Relaxed crystal structures

KNa2BN2 (I4/mmm), relaxed in r2SCAN:
{"group": "I4/mmm", "cell": {"a": 4.194, "c": 10.282}, "sites": [["K", "2a", 0, 0, 0], ["Na", "4d", 0, 0.5, 0.25], ["B", "2b", 0, 0, 0.5], ["N", "4e", 0, 0, 0.3695]]}

Na3BN2 (P21/c), relaxed in r2SCAN:
{"group": "P2_1/c", "cell": {"a": 5.668, "b": 7.865, "c": 7.804, "beta": 111.33}, "sites": [["Na", "4e", 0.24, 0.0198, 0.3778], ["Na", "4e", 0.2513, 0.0327, 0.9914], ["Na", "4e", 0.2583, 0.7085, 0.1861], ["B", "4e", 0.2136, 0.1781, 0.6763], ["N", "4e", 0.0093, 0.2203, 0.1299], ["N", "4e", 0.417, 0.0753, 0.7234]]}

RbNa2BN2 (I4/mmm), relaxed in r2SCAN:
{"group": "I4/mmm", "cell": {"a": 4.342, "c": 9.969}, "sites": [["Rb", "2a", 0, 0, 0], ["Na", "4d", 0, 0.5, 0.25], ["B", "2b", 0, 0, 0.5], ["N", "4e", 0, 0, 0.3653]]}
